Relaxed structures from a DFT study of interstitial Cu at the antiphase boundary on (110) in SiC (F-43m)

They can include metastable forms and reference structures, such as a clean host or a free molecule. Learned potentials proposed many of the starting structures, and made any amorphous part.

A guest at one site (C176CuSi176, charge +1), relaxed in r2SCAN:
353
Lattice="6.1609 -8.7129 0 6.1609 8.7129 0 0 0 34.0665" pbc="T T T"
Si 4.612 -6.318 0.645
Si 7.698 -6.305 0.624
C 3.083 -0.893 0.643
Si 4.623 2.395 0.645
C 6.152 7.819 0.643
C 6.154 -5.232 0.661
Si 1.537 -1.977 0.653
Si 4.628 -1.981 0.651
Si 7.698 -1.973 0.658
Si 10.768 -1.981 0.651
C 6.159 -0.882 0.672
C 9.237 -0.882 0.672
Si 7.698 2.383 0.658
C 3.081 3.481 0.661
C 6.159 3.475 0.665
C 9.237 3.475 0.665
Si 6.073 -8.501 2.125
Si 3.161 0.212 2.126
C 1.537 1.35 2.14
Si 3.087 -4.161 2.208
Si 6.156 -4.141 2.202
Si 9.24 -4.141 2.201
C 4.619 -3.061 2.195
C 7.698 -3.06 2.2
Si 6.172 0.205 2.216
Si 9.223 0.205 2.216
C 4.643 1.313 2.195
C 7.698 1.301 2.202
C 10.752 1.313 2.195
Si 6.148 4.552 2.208
C 7.698 5.629 2.182
C 4.616 5.651 2.195
Si 4.613 -6.325 3.74
Si 7.698 -6.21 3.741
Si 1.537 -2.099 3.742
Si 4.648 -1.994 3.739
Si 7.698 -1.976 3.739
Si 10.747 -1.994 3.74
Cu 1.536 0.195 3.738
Si 4.622 2.388 3.74
Si 7.698 2.384 3.739
C 6.139 -5.217 3.775
C 3.138 -0.935 3.786
C 6.164 -0.885 3.775
C 9.231 -0.885 3.775
C 3.096 3.496 3.775
C 6.157 3.474 3.775
C 9.238 3.474 3.775
C 6.096 7.777 3.787
Si 3.087 -4.16 5.344
Si 6.156 -4.137 5.347
Si 9.24 -4.138 5.347
C 4.619 -3.066 5.264
C 7.698 -3.062 5.258
Si 6.171 0.208 5.333
Si 9.225 0.208 5.333
C 1.537 1.344 5.326
C 4.639 1.308 5.262
C 7.698 1.298 5.256
C 10.756 1.308 5.262
Si 6.148 4.553 5.344
C 4.616 5.647 5.264
C 7.698 5.622 5.284
Si 6.08 -8.5 5.425
Si 3.155 0.213 5.425
Si 4.615 -6.333 6.803
Si 7.697 -6.314 6.833
Si 1.537 -1.987 6.8
Si 4.629 -1.993 6.798
Si 7.698 -1.983 6.791
Si 10.767 -1.993 6.798
Si 4.62 2.38 6.803
Si 7.698 2.371 6.792
C 6.155 -5.236 6.925
C 3.084 -0.899 6.947
C 6.159 -0.886 6.914
C 9.237 -0.886 6.914
C 3.08 3.476 6.925
C 6.158 3.466 6.924
C 9.238 3.466 6.924
C 6.151 7.814 6.947
C 6.158 -4.553 8.412
C 3.077 -0.202 8.42
C 6.158 -0.2 8.402
C 9.239 -0.2 8.402
C 3.077 4.16 8.412
C 6.158 4.158 8.406
C 9.238 4.159 8.406
C 6.158 8.511 8.421
Si 4.619 -3.465 8.548
Si 7.698 -3.459 8.544
Si 4.618 0.892 8.546
Si 7.698 0.892 8.539
Si 10.779 0.891 8.547
Si 4.617 5.248 8.548
Si 7.698 5.249 8.547
Si 1.537 0.893 8.558
Si 6.158 -5.656 9.996
Si 3.077 -1.301 10.002
Si 6.158 -1.299 9.991
Si 9.239 -1.299 9.991
Si 3.077 3.057 9.996
Si 6.159 3.057 9.993
Si 9.238 3.057 9.993
Si 6.158 7.411 10.002
C 4.617 -2.38 10.062
C 7.698 -2.379 10.06
C 1.537 1.976 10.07
C 4.618 1.976 10.061
C 7.698 1.975 10.057
C 10.778 1.976 10.061
C 4.618 6.332 10.062
C 7.698 6.331 10.064
C 6.158 -4.558 11.538
C 3.078 -0.202 11.541
C 6.158 -0.202 11.535
C 9.239 -0.202 11.535
C 3.078 4.155 11.539
C 6.158 4.153 11.537
C 9.239 4.153 11.537
C 6.158 8.511 11.541
Si 4.618 -3.473 11.58
Si 7.698 -3.472 11.578
Si 1.538 0.883 11.585
Si 4.618 0.884 11.579
Si 7.698 0.884 11.577
Si 10.779 0.884 11.579
Si 4.618 5.24 11.58
Si 7.699 5.239 11.581
Si 6.159 -5.652 13.095
C 4.618 -2.383 13.105
C 7.699 -2.383 13.104
Si 3.078 -1.296 13.096
Si 6.158 -1.296 13.093
Si 9.239 -1.296 13.093
C 1.538 1.974 13.109
C 4.618 1.973 13.105
C 7.699 1.973 13.103
C 10.779 1.973 13.105
Si 3.078 3.061 13.095
Si 6.158 3.06 13.093
Si 9.239 3.06 13.093
C 4.618 6.33 13.105
C 7.699 6.329 13.106
Si 6.158 7.416 13.096
C 6.159 -4.56 14.631
Si 4.618 -3.472 14.642
Si 7.699 -3.471 14.642
C 3.078 -0.204 14.632
C 6.159 -0.204 14.63
C 9.239 -0.204 14.63
Si 1.538 0.885 14.644
Si 4.618 0.885 14.642
Si 7.699 0.885 14.641
Si 10.779 0.885 14.642
C 3.078 4.153 14.631
C 6.159 4.152 14.631
C 9.239 4.152 14.631
Si 4.618 5.241 14.642
Si 7.699 5.241 14.642
C 6.159 8.509 14.632
Si 6.159 -5.651 16.177
C 4.619 -2.383 16.173
C 7.699 -2.383 16.173
Si 3.078 -1.295 16.177
Si 6.159 -1.295 16.176
Si 9.239 -1.295 16.176
C 1.538 1.974 16.175
C 4.618 1.974 16.173
C 7.699 1.973 16.173
C 10.78 1.974 16.173
Si 3.078 3.062 16.177
Si 6.159 3.061 16.176
Si 9.239 3.061 16.176
C 4.619 6.33 16.173
C 7.699 6.33 16.174
Si 6.159 7.418 16.177
C 6.159 -4.56 17.716
Si 4.619 -3.472 17.711
Si 7.699 -3.472 17.711
C 3.078 -0.204 17.716
C 6.159 -0.204 17.716
C 9.239 -0.204 17.716
Si 1.538 0.885 17.712
Si 4.619 0.885 17.711
Si 7.699 0.885 17.711
Si 10.78 0.885 17.711
C 3.078 4.153 17.716
C 6.159 4.152 17.716
C 9.239 4.152 17.716
Si 4.619 5.241 17.711
Si 7.699 5.241 17.711
C 6.159 8.509 17.716
C 4.619 -2.383 19.242
C 7.699 -2.383 19.241
C 1.538 1.974 19.242
C 4.619 1.974 19.242
C 7.699 1.974 19.241
C 10.78 1.974 19.242
C 4.619 6.33 19.242
C 7.699 6.33 19.242
Si 6.159 -5.652 19.259
Si 3.078 -1.296 19.259
Si 6.159 -1.296 19.259
Si 9.239 -1.296 19.259
Si 3.078 3.061 19.259
Si 6.159 3.061 19.259
Si 9.239 3.061 19.259
Si 6.159 7.417 19.259
C 6.159 -4.558 20.809
Si 4.619 -3.472 20.773
Si 7.699 -3.472 20.773
C 3.079 -0.202 20.809
C 6.159 -0.202 20.809
C 9.24 -0.202 20.809
Si 1.538 0.884 20.773
Si 4.619 0.884 20.773
Si 7.699 0.884 20.773
Si 10.78 0.884 20.773
C 3.079 4.155 20.809
C 6.159 4.154 20.809
C 9.239 4.154 20.809
Si 4.619 5.241 20.773
Si 7.699 5.24 20.773
C 6.159 8.511 20.809
C 4.619 -2.38 22.285
C 7.699 -2.38 22.285
C 1.538 1.977 22.284
C 4.619 1.977 22.285
C 7.699 1.977 22.285
C 10.78 1.977 22.285
C 4.619 6.333 22.285
C 7.699 6.333 22.285
Si 6.159 -5.655 22.358
Si 3.078 -1.299 22.358
Si 6.159 -1.299 22.358
Si 9.239 -1.299 22.358
Si 3.079 3.058 22.358
Si 6.159 3.058 22.358
Si 9.239 3.058 22.358
Si 6.159 7.414 22.358
Si 4.619 -3.462 23.806
Si 7.699 -3.462 23.806
Si 1.538 0.894 23.805
Si 4.619 0.894 23.806
Si 7.699 0.894 23.806
Si 10.78 0.894 23.806
Si 4.619 5.251 23.806
Si 7.699 5.251 23.806
C 6.159 -4.555 23.937
C 3.078 -0.198 23.937
C 6.159 -0.198 23.938
C 9.24 -0.198 23.938
C 3.079 4.158 23.937
C 6.159 4.158 23.938
C 9.239 4.158 23.938
C 6.159 8.515 23.937
C 6.159 -5.242 25.422
C 3.078 -0.886 25.421
C 6.159 -0.886 25.423
C 9.239 -0.886 25.423
C 3.078 3.471 25.422
C 6.159 3.471 25.422
C 9.239 3.471 25.422
C 6.159 7.827 25.421
Si 4.619 -6.335 25.549
Si 7.699 -6.335 25.548
Si 1.538 -1.979 25.549
Si 4.619 -1.979 25.549
Si 7.699 -1.979 25.55
Si 10.779 -1.979 25.549
Si 4.619 2.377 25.549
Si 7.699 2.377 25.55
Si 6.159 -8.498 26.995
Si 3.078 -4.142 26.997
Si 6.159 -4.141 26.996
Si 9.239 -4.141 26.996
Si 3.078 0.215 26.995
Si 6.159 0.215 26.997
Si 9.239 0.215 26.997
Si 6.159 4.571 26.997
C 4.619 -3.061 27.075
C 7.699 -3.061 27.076
C 1.538 1.295 27.073
C 4.618 1.295 27.075
C 7.699 1.295 27.076
C 10.78 1.295 27.075
C 4.619 5.652 27.075
C 7.699 5.651 27.075
C 3.078 -0.883 28.549
C 6.159 7.83 28.549
Si 4.618 -6.325 28.582
Si 7.699 -6.324 28.579
C 6.159 -5.238 28.551
Si 1.538 -1.969 28.581
Si 4.618 -1.969 28.582
Si 7.699 -1.968 28.583
Si 10.779 -1.969 28.582
C 6.158 -0.882 28.553
C 9.239 -0.882 28.553
Si 4.618 2.388 28.582
Si 7.699 2.388 28.584
C 3.078 3.474 28.551
C 6.159 3.474 28.552
C 9.239 3.474 28.552
Si 6.158 -8.501 30.091
Si 3.078 -4.146 30.097
Si 6.158 -4.145 30.095
Si 9.239 -4.145 30.095
C 4.618 -3.058 30.119
C 7.699 -3.058 30.12
Si 3.078 0.212 30.091
Si 6.159 0.211 30.098
Si 9.239 0.211 30.098
C 1.538 1.298 30.114
C 4.618 1.298 30.119
C 7.699 1.298 30.121
C 10.779 1.298 30.119
Si 6.158 4.567 30.097
C 4.618 5.654 30.119
C 7.699 5.654 30.119
Si 4.617 -6.326 31.645
Si 7.698 -6.324 31.637
C 6.158 -5.237 31.643
Si 1.537 -1.97 31.643
Si 4.619 -1.969 31.644
Si 7.698 -1.969 31.647
Si 10.778 -1.97 31.644
C 3.077 -0.881 31.638
C 6.158 -0.88 31.648
C 9.239 -0.88 31.648
Si 4.618 2.387 31.645
Si 7.698 2.386 31.649
C 3.078 3.476 31.643
C 6.159 3.476 31.647
C 9.238 3.476 31.647
C 6.158 7.831 31.638
Si 6.157 -8.501 33.165
Si 3.077 -4.147 33.181
Si 6.157 -4.144 33.177
Si 9.239 -4.144 33.177
C 4.618 -3.06 33.186
C 7.698 -3.057 33.19
Si 3.078 0.212 33.165
Si 6.159 0.208 33.185
Si 9.237 0.208 33.185
C 1.537 1.299 33.179
C 4.618 1.297 33.189
C 7.698 1.297 33.193
C 10.779 1.297 33.189
Si 6.158 4.566 33.181
C 4.617 5.653 33.185
C 7.698 5.656 33.189

A guest at one site (C176CuSi176, charge +1), relaxed in r2SCAN:
353
Lattice="6.1609 -8.7129 0 6.1609 8.7129 0 0 0 34.0665" pbc="T T T"
Si 4.623 -6.33 0.681
Si 7.703 -6.33 0.681
C 6.163 -5.241 0.684
Si 1.542 -1.974 0.681
Si 4.623 -1.974 0.68
Si 7.703 -1.974 0.68
Si 10.784 -1.974 0.681
C 3.083 -0.885 0.684
C 6.163 -0.885 0.683
C 9.244 -0.885 0.684
Si 4.623 2.383 0.68
Si 7.703 2.383 0.68
C 3.083 3.471 0.684
C 6.163 3.471 0.684
C 9.244 3.471 0.684
C 6.163 7.828 0.685
Si 6.163 -8.506 2.23
Si 3.083 -4.15 2.229
Si 6.163 -4.149 2.229
Si 9.244 -4.15 2.229
C 4.623 -3.062 2.21
C 7.703 -3.062 2.21
Si 3.083 0.207 2.229
Si 6.163 0.207 2.228
Si 9.244 0.207 2.229
C 1.542 1.294 2.21
C 4.623 1.294 2.21
C 7.703 1.294 2.21
C 10.784 1.294 2.21
Si 6.163 4.563 2.229
C 4.623 5.65 2.21
C 7.703 5.65 2.21
Si 4.623 -6.329 3.743
Si 7.703 -6.329 3.743
Si 1.542 -1.973 3.743
Si 4.623 -1.973 3.742
Si 7.703 -1.973 3.742
Si 10.784 -1.973 3.743
Si 4.623 2.383 3.742
Si 7.703 2.383 3.742
C 6.163 -5.243 3.777
C 3.083 -0.887 3.777
C 6.163 -0.887 3.777
C 9.244 -0.887 3.777
C 3.083 3.47 3.777
C 6.163 3.47 3.777
C 9.243 3.47 3.777
C 6.163 7.826 3.778
Si 6.163 -8.503 5.328
Si 3.083 -4.146 5.328
Si 6.163 -4.146 5.328
Si 9.243 -4.146 5.328
C 4.623 -3.065 5.253
C 7.703 -3.065 5.253
Si 3.082 0.21 5.328
Si 6.163 0.21 5.328
Si 9.243 0.21 5.328
C 1.542 1.291 5.253
C 4.623 1.291 5.253
C 7.703 1.291 5.253
C 10.784 1.291 5.253
Si 6.163 4.567 5.328
C 4.623 5.647 5.253
C 7.703 5.647 5.253
Si 4.623 -6.339 6.775
Si 7.703 -6.339 6.775
Si 1.542 -1.983 6.775
Si 4.623 -1.983 6.775
Si 7.703 -1.983 6.775
Si 10.784 -1.983 6.775
Si 4.623 2.373 6.775
Si 7.703 2.373 6.775
C 6.163 -5.247 6.906
C 3.082 -0.89 6.906
C 6.163 -0.89 6.907
C 9.243 -0.89 6.906
C 3.082 3.466 6.906
C 6.163 3.466 6.906
C 9.243 3.466 6.906
C 6.163 7.823 6.906
C 6.163 -4.559 8.391
C 3.082 -0.203 8.391
C 6.163 -0.203 8.391
C 9.243 -0.203 8.391
C 3.082 4.154 8.391
C 6.163 4.154 8.391
C 9.243 4.154 8.391
C 6.163 8.51 8.39
Si 4.623 -3.466 8.519
Si 7.703 -3.466 8.519
Si 1.542 0.891 8.519
Si 4.623 0.891 8.519
Si 7.703 0.891 8.519
Si 10.784 0.891 8.519
Si 4.623 5.247 8.519
Si 7.703 5.247 8.519
Si 6.163 -5.659 9.966
C 4.623 -2.383 10.044
C 7.703 -2.383 10.044
Si 3.082 -1.303 9.966
Si 6.163 -1.303 9.967
Si 9.243 -1.303 9.966
C 1.542 1.973 10.043
C 4.623 1.973 10.044
C 7.703 1.973 10.044
C 10.784 1.973 10.043
Si 3.082 3.054 9.966
Si 6.163 3.053 9.967
Si 9.243 3.054 9.966
C 4.623 6.329 10.044
C 7.703 6.329 10.044
Si 6.163 7.41 9.965
C 6.163 -4.562 11.52
C 3.082 -0.206 11.52
C 6.163 -0.206 11.521
C 9.243 -0.206 11.52
C 3.082 4.151 11.52
C 6.163 4.15 11.521
C 9.243 4.151 11.52
C 6.163 8.507 11.519
Si 4.623 -3.476 11.552
Si 7.703 -3.476 11.552
Si 1.542 0.88 11.551
Si 4.623 0.88 11.553
Si 7.703 0.88 11.553
Si 10.783 0.88 11.551
Si 4.623 5.237 11.552
Si 7.703 5.237 11.552
Si 6.163 -5.655 13.065
C 4.623 -2.386 13.088
C 7.703 -2.386 13.088
Si 3.082 -1.299 13.066
Si 6.163 -1.299 13.067
Si 9.243 -1.299 13.066
C 1.542 1.971 13.085
C 4.623 1.97 13.089
C 7.703 1.97 13.089
C 10.783 1.971 13.085
Si 3.083 3.057 13.065
Si 6.163 3.057 13.067
Si 9.243 3.057 13.065
C 4.623 6.326 13.087
C 7.703 6.326 13.087
Si 6.163 7.413 13.063
C 6.163 -4.563 14.613
Si 4.623 -3.474 14.615
Si 7.703 -3.474 14.615
C 3.082 -0.207 14.614
C 6.163 -0.207 14.616
C 9.243 -0.207 14.614
Si 1.542 0.881 14.61
Si 4.623 0.882 14.616
Si 7.703 0.882 14.616
Si 10.783 0.881 14.61
C 3.082 4.149 14.613
C 6.163 4.149 14.615
C 9.243 4.149 14.613
Si 4.623 5.238 14.614
Si 7.703 5.238 14.614
C 6.163 8.506 14.609
Si 6.163 -5.654 16.147
Si 3.083 -1.298 16.149
Si 9.243 -1.298 16.149
Si 3.083 3.059 16.148
Si 9.242 3.059 16.148
Si 6.163 7.414 16.142
C 4.623 -2.386 16.157
C 7.703 -2.386 16.157
Si 6.163 -1.297 16.152
C 1.542 1.971 16.15
C 4.623 1.97 16.159
C 7.703 1.97 16.159
C 10.784 1.971 16.15
Si 6.163 3.058 16.151
C 4.623 6.327 16.155
C 7.703 6.327 16.155
C 6.163 -4.565 17.699
Si 4.623 -3.474 17.686
Si 7.703 -3.474 17.686
C 3.082 -0.207 17.7
C 6.163 -0.207 17.704
C 9.243 -0.207 17.7
Si 1.543 0.881 17.672
Si 4.624 0.883 17.69
Si 7.702 0.883 17.69
Si 10.783 0.881 17.672
C 6.163 4.148 17.701
C 3.084 4.152 17.697
C 9.242 4.152 17.697
Si 4.623 5.237 17.682
Si 7.703 5.237 17.682
C 6.163 8.506 17.692
Si 6.163 -5.65 19.235
C 4.624 -2.387 19.225
C 7.702 -2.387 19.225
Si 3.088 -1.306 19.23
Si 6.163 -1.297 19.241
Si 9.238 -1.306 19.23
C 1.549 1.984 19.205
C 4.624 1.97 19.232
C 7.702 1.97 19.232
C 10.777 1.984 19.205
Si 3.093 3.069 19.234
Si 6.163 3.06 19.241
Si 9.233 3.069 19.234
C 4.621 6.323 19.224
C 7.706 6.323 19.224
Si 6.163 7.396 19.212
Si 1.626 0.886 20.687
Si 10.701 0.886 20.687
C 6.163 8.47 20.738
C 6.163 -4.542 20.784
Si 4.614 -3.464 20.756
Si 7.712 -3.464 20.756
C 3.107 -0.219 20.798
C 6.163 -0.208 20.804
C 9.219 -0.219 20.798
Si 4.637 0.886 20.765
Si 7.689 0.886 20.765
C 3.086 4.154 20.797
C 6.163 4.151 20.802
C 9.241 4.154 20.797
Si 4.622 5.233 20.752
Si 7.704 5.233 20.752
Cu 6.163 -7.821 22.338
C 4.625 -2.387 22.282
C 7.702 -2.387 22.282
C 1.61 2.017 22.283
C 4.631 1.973 22.287
C 7.696 1.973 22.287
C 10.716 2.016 22.283
C 4.604 6.305 22.284
C 7.723 6.305 22.284
Si 6.163 -5.531 22.364
Si 3.091 -1.308 22.357
Si 6.163 -1.301 22.359
Si 9.235 -1.308 22.357
Si 3.116 3.081 22.362
Si 6.163 3.06 22.359
Si 9.21 3.08 22.362
Si 6.163 7.295 22.379
Si 4.611 -3.447 23.824
Si 7.716 -3.447 23.824
Si 4.639 0.895 23.817
Si 7.687 0.895 23.817
Si 4.623 5.247 23.83
Si 7.704 5.247 23.83
C 3.118 -0.227 23.95
C 6.163 -0.207 23.944
C 9.208 -0.227 23.95
Si 1.643 0.889 23.903
Si 10.683 0.889 23.903
C 6.163 4.155 23.945
C 6.163 -4.526 23.966
C 3.086 4.16 23.954
C 9.241 4.16 23.954
C 6.163 8.452 24.012
C 6.163 -5.247 25.428
C 3.086 -0.896 25.445
C 6.163 -0.889 25.434
C 9.241 -0.896 25.445
C 3.087 3.473 25.441
C 6.163 3.468 25.434
C 9.239 3.473 25.441
C 6.164 7.809 25.488
Si 4.616 -6.321 25.597
Si 7.711 -6.321 25.597
Si 1.546 -1.99 25.586
Si 4.625 -1.982 25.578
Si 7.702 -1.982 25.578
Si 10.782 -1.99 25.586
Si 4.625 2.374 25.571
Si 7.702 2.374 25.571
Si 6.163 -8.5 27.048
Si 3.081 -4.146 27.031
Si 6.163 -4.146 27.031
Si 9.245 -4.146 27.031
Si 3.085 0.212 27.029
Si 6.163 0.211 27.022
Si 9.241 0.212 27.029
Si 6.163 4.564 27.026
C 4.625 -3.067 27.093
C 7.702 -3.067 27.093
C 1.543 1.296 27.101
C 4.624 1.293 27.091
C 7.703 1.293 27.09
C 10.784 1.296 27.101
C 4.622 5.644 27.101
C 7.705 5.644 27.101
Si 4.622 -6.328 28.621
Si 7.704 -6.328 28.621
C 6.163 -5.243 28.573
Si 1.543 -1.974 28.617
Si 4.624 -1.973 28.612
Si 7.703 -1.973 28.612
Si 10.784 -1.974 28.617
C 3.083 -0.887 28.57
C 6.163 -0.886 28.568
C 9.244 -0.887 28.57
Si 4.623 2.383 28.612
Si 7.703 2.383 28.612
C 3.083 3.469 28.573
C 6.163 3.469 28.57
C 9.244 3.469 28.573
C 6.163 7.826 28.581
Si 6.163 -8.506 30.136
Si 3.082 -4.149 30.13
Si 6.163 -4.148 30.13
Si 9.244 -4.149 30.13
C 4.623 -3.062 30.138
C 7.704 -3.062 30.138
Si 3.083 0.207 30.129
Si 6.163 0.207 30.127
Si 9.243 0.207 30.129
C 1.543 1.293 30.143
C 4.623 1.294 30.138
C 7.704 1.294 30.138
C 10.784 1.293 30.143
Si 6.163 4.563 30.128
C 4.623 5.65 30.141
C 7.703 5.65 30.141
Si 4.623 -6.33 31.679
Si 7.704 -6.33 31.679
C 6.163 -5.241 31.666
Si 1.542 -1.974 31.679
Si 4.623 -1.973 31.677
Si 7.703 -1.973 31.677
Si 10.784 -1.974 31.679
C 3.083 -0.885 31.665
C 6.163 -0.885 31.664
C 9.244 -0.885 31.665
Si 4.623 2.382 31.676
Si 7.703 2.382 31.676
C 3.083 3.471 31.666
C 6.163 3.471 31.665
C 9.244 3.471 31.666
C 6.163 7.827 31.669
Si 6.163 -8.507 33.215
Si 3.083 -4.151 33.213
Si 6.163 -4.15 33.212
Si 9.244 -4.151 33.213
C 4.623 -3.063 33.207
C 7.703 -3.063 33.207
Si 3.083 0.206 33.212
Si 6.163 0.206 33.211
Si 9.244 0.206 33.212
C 1.542 1.294 33.209
C 4.623 1.294 33.207
C 7.703 1.294 33.207
C 10.784 1.294 33.209
Si 6.163 4.562 33.212
C 4.623 5.65 33.209
C 7.703 5.65 33.209
